Relaxed structures: PtGe2 on CdZnTe2(110)

The contact is strained to fit the semiconductor's face, in one or more orientations, and the learned potential PET-MAD chose the terminations. DFT then relaxed each cell, with the semiconductor's middle held.

A periodic cell with two interfaces (Cd11Ge29Pt18Te26Zn12), relaxed in r2SCAN:
96
Lattice="0 6.3763 0 -8.9355 0 0 -1.4434 -3.116 41.9856" pbc="T T T"
Zn -8.935 0 1.117
Zn -4.468 0 1.117
Te -6.702 1.465 1.117
Te -2.234 1.465 1.117
Cd -6.702 3.188 3.351
Cd -2.234 3.188 3.351
Te -8.935 4.912 3.351
Te -4.468 4.912 3.351
Zn -8.935 0 5.585
Zn -4.468 0 5.585
Te -6.702 1.465 5.585
Te -2.234 1.465 5.585
Te -8.91 4.837 7.706
Te -4.485 4.846 7.715
Cd -6.695 3.087 7.95
Cd -2.232 3.14 7.919
Zn -8.852 -0.02 9.831
Zn -4.523 -0.012 9.848
Te -2.215 1.366 10.151
Te -6.697 1.523 10.349
Te -4.415 4.645 11.847
Te -8.915 4.659 11.855
Pt -2.175 2.072 12.774
Pt -8.195 2.24 12.868
Pt -5.074 2.232 12.884
Ge -2.151 -0.2 13.681
Ge -8.14 -0.051 13.795
Ge -5.125 -0.062 13.795
Ge -6.639 3.004 14.633
Ge -3.558 2.925 14.709
Ge -0.772 2.931 14.697
Pt -6.633 -1.029 15.565
Pt -3.63 -1.037 15.635
Pt -0.696 -1.03 15.631
Ge -6.633 1.322 16.526
Ge -3.634 1.286 16.595
Ge -0.692 1.292 16.588
Ge -8.128 4.532 17.496
Ge -5.145 4.536 17.499
Ge -2.152 4.529 17.561
Pt -8.111 2.161 18.418
Pt -5.158 2.16 18.416
Pt -2.156 2.161 18.47
Ge -8.115 -0.185 19.382
Ge -5.148 -0.181 19.379
Ge -2.168 -0.181 19.398
Ge -9.605 3.004 20.347
Ge -6.632 3.001 20.342
Ge -3.658 2.992 20.35
Pt -9.6 -1.024 21.29
Pt -6.634 -1.025 21.292
Pt -3.664 -1.025 21.259
Ge -9.579 1.339 22.215
Ge -6.645 1.34 22.219
Ge -3.672 1.337 22.191
Ge -2.189 4.46 23.142
Ge -5.121 4.462 23.152
Ge -8.119 4.553 23.197
Pt -2.122 2.131 24.049
Pt -5.19 2.137 24.069
Pt -8.121 2.208 24.179
Ge -5.031 -0.233 25.03
Ge -2.287 -0.244 25.016
Ge -8.124 -0.147 25.102
Ge -9.674 3.195 25.893
Ge -6.565 3.194 25.905
Cd -3.658 2.713 26.395
Pt -9.706 -0.914 26.847
Pt -6.55 -0.913 26.857
Pt -3.657 -0.935 27.003
Te -6.019 1.548 27.919
Te -1.305 1.551 27.902
Te -8.139 -1.574 29.413
Te -3.67 -1.715 29.57
Zn -5.974 3.294 29.935
Zn -1.368 3.294 29.931
Cd -8.141 0.046 31.758
Cd -3.675 0.081 31.783
Te -5.923 1.775 32.063
Te -1.425 1.774 32.058
Te -8.144 -1.61 34.106
Te -3.676 -1.607 34.11
Zn -5.911 3.309 34.228
Zn -1.441 3.308 34.226
Cd -8.145 0.072 36.401
Cd -3.677 0.072 36.401
Te -5.911 1.796 36.401
Te -1.443 1.796 36.401
Te -8.145 -1.652 38.635
Te -3.677 -1.652 38.635
Zn -5.911 3.26 38.635
Zn -1.443 3.26 38.635
Cd -8.145 0.072 40.869
Cd -3.677 0.072 40.869
Te -5.911 1.796 40.869
Te -1.443 1.796 40.869

A periodic cell with two interfaces (Cd21Ge40Pt20Te39Zn18), relaxed in r2SCAN:
138
Lattice="0 6.3763 0 -13.4033 0 0 0.0379 -3.1869 41.8787" pbc="T T T"
Zn -8.935 0 1.117
Zn -4.468 0 1.117
Zn 0 0 1.117
Te -11.169 1.465 1.117
Te -6.702 1.465 1.117
Te -2.234 1.465 1.117
Cd -11.169 3.188 3.351
Cd -6.702 3.188 3.351
Cd -2.234 3.188 3.351
Te -8.936 4.912 3.351
Te -4.468 4.912 3.351
Te 0 4.912 3.351
Zn -8.935 0 5.585
Zn -4.468 0 5.585
Zn 0 0 5.585
Te -11.169 1.464 5.585
Te -6.702 1.464 5.585
Te -2.234 1.464 5.585
Cd -11.161 3.185 7.822
Cd -6.709 3.205 7.813
Cd -2.207 3.2 7.822
Te -13.378 4.925 7.801
Te -8.941 4.93 7.833
Te -4.452 4.891 7.777
Zn -4.319 -0.049 10.002
Zn -13.365 0.055 9.997
Zn -8.941 0.099 10.021
Te -6.606 1.397 9.984
Te -2.181 1.488 10.067
Te -11.168 1.571 10.127
Cd -6.95 3.125 12.114
Te -4.329 4.646 12.084
Te -0.195 4.846 12.115
Te -8.909 5.168 12.333
Cd -11.142 3.39 12.371
Cd -2.294 2.533 12.721
Ge -11.165 1.15 14.264
Ge -0.312 -0.074 14.399
Ge -8.363 2.312 14.374
Ge -3.311 -1.015 14.563
Ge -5.947 3.402 14.8
Pt -2.316 1.18 15.078
Pt -13.173 2.302 15.236
Pt -10.607 3.385 15.228
Pt -8.175 4.694 15.282
Pt -5.582 -0.654 15.416
Ge -10.272 -0.526 15.921
Ge -2.135 3.487 15.858
Ge -7.55 0.681 16.009
Ge -4.668 1.639 15.954
Ge -12.831 4.603 15.989
Ge -2.058 0.29 17.457
Ge -12.851 1.459 17.545
Ge -10.163 2.646 17.548
Ge -4.802 -1.239 17.649
Ge -7.548 3.885 17.551
Pt -5.307 2.761 18.219
Pt -2.551 4.326 18.218
Pt -13.311 -0.908 18.269
Pt -10.703 0.31 18.263
Pt -8.009 1.528 18.29
Ge -8.503 -0.778 19.077
Ge -5.825 0.477 19.115
Ge -3.048 1.942 19.072
Ge -0.431 3.157 19.082
Ge -11.136 4.358 19.069
Ge -5.823 3.666 20.535
Ge -3.047 -1.244 20.578
Ge -0.429 -0.03 20.569
Ge -11.134 1.171 20.582
Ge -8.501 2.412 20.574
Pt -5.305 -0.425 21.431
Pt -2.547 1.142 21.433
Pt -13.307 2.283 21.382
Pt -10.698 3.501 21.387
Pt -8.006 4.719 21.362
Ge -4.798 1.952 22.003
Ge -10.158 -0.538 22.105
Ge -7.543 0.701 22.102
Ge -12.846 4.651 22.107
Ge -2.053 3.483 22.194
Ge -7.542 3.878 23.644
Ge -4.66 -1.542 23.697
Ge -12.822 1.423 23.664
Ge -10.264 2.67 23.731
Ge -2.128 0.308 23.795
Pt -5.573 2.541 24.237
Pt -13.165 -0.879 24.416
Pt -10.599 0.205 24.425
Pt -8.166 1.515 24.369
Pt -2.307 4.377 24.572
Ge -5.938 0.221 24.854
Ge -3.302 2.182 25.09
Ge -8.351 -0.866 25.282
Ge -0.302 3.124 25.253
Ge -11.154 4.348 25.387
Cd -2.278 -0.644 26.928
Cd -11.122 0.222 27.277
Te -8.888 1.998 27.316
Cd -6.93 -0.045 27.538
Te -0.178 1.673 27.539
Te -4.309 1.472 27.573
Te -11.141 -1.604 29.516
Te -2.155 -1.688 29.582
Zn -8.913 3.303 29.629
Te -6.579 -1.775 29.666
Zn -4.294 3.152 29.656
Zn -13.337 3.257 29.656
Cd -11.132 0.012 31.817
Cd -6.669 0.031 31.838
Cd -2.176 0.044 31.81
Te -8.907 1.749 31.811
Te -4.42 1.728 31.888
Te -13.342 1.757 31.855
Te -2.185 -1.699 34.044
Te -11.122 -1.711 34.053
Te -6.669 -1.713 34.064
Zn -13.359 3.208 34.082
Zn -8.897 3.187 34.06
Zn -4.421 3.222 34.09
Cd -11.131 0.001 36.294
Cd -6.664 0.001 36.294
Cd -2.196 0.001 36.294
Te -13.365 1.725 36.294
Te -8.898 1.725 36.294
Te -4.43 1.725 36.294
Te -11.131 -1.722 38.528
Te -6.664 -1.722 38.528
Te -2.196 -1.722 38.528
Zn -13.365 3.189 38.528
Zn -8.898 3.189 38.528
Zn -4.43 3.189 38.528
Cd -11.131 0.001 40.762
Cd -6.664 0.001 40.762
Cd -2.196 0.001 40.762
Te -8.898 1.725 40.762
Te -4.43 1.725 40.762
Te 0.038 1.725 40.762
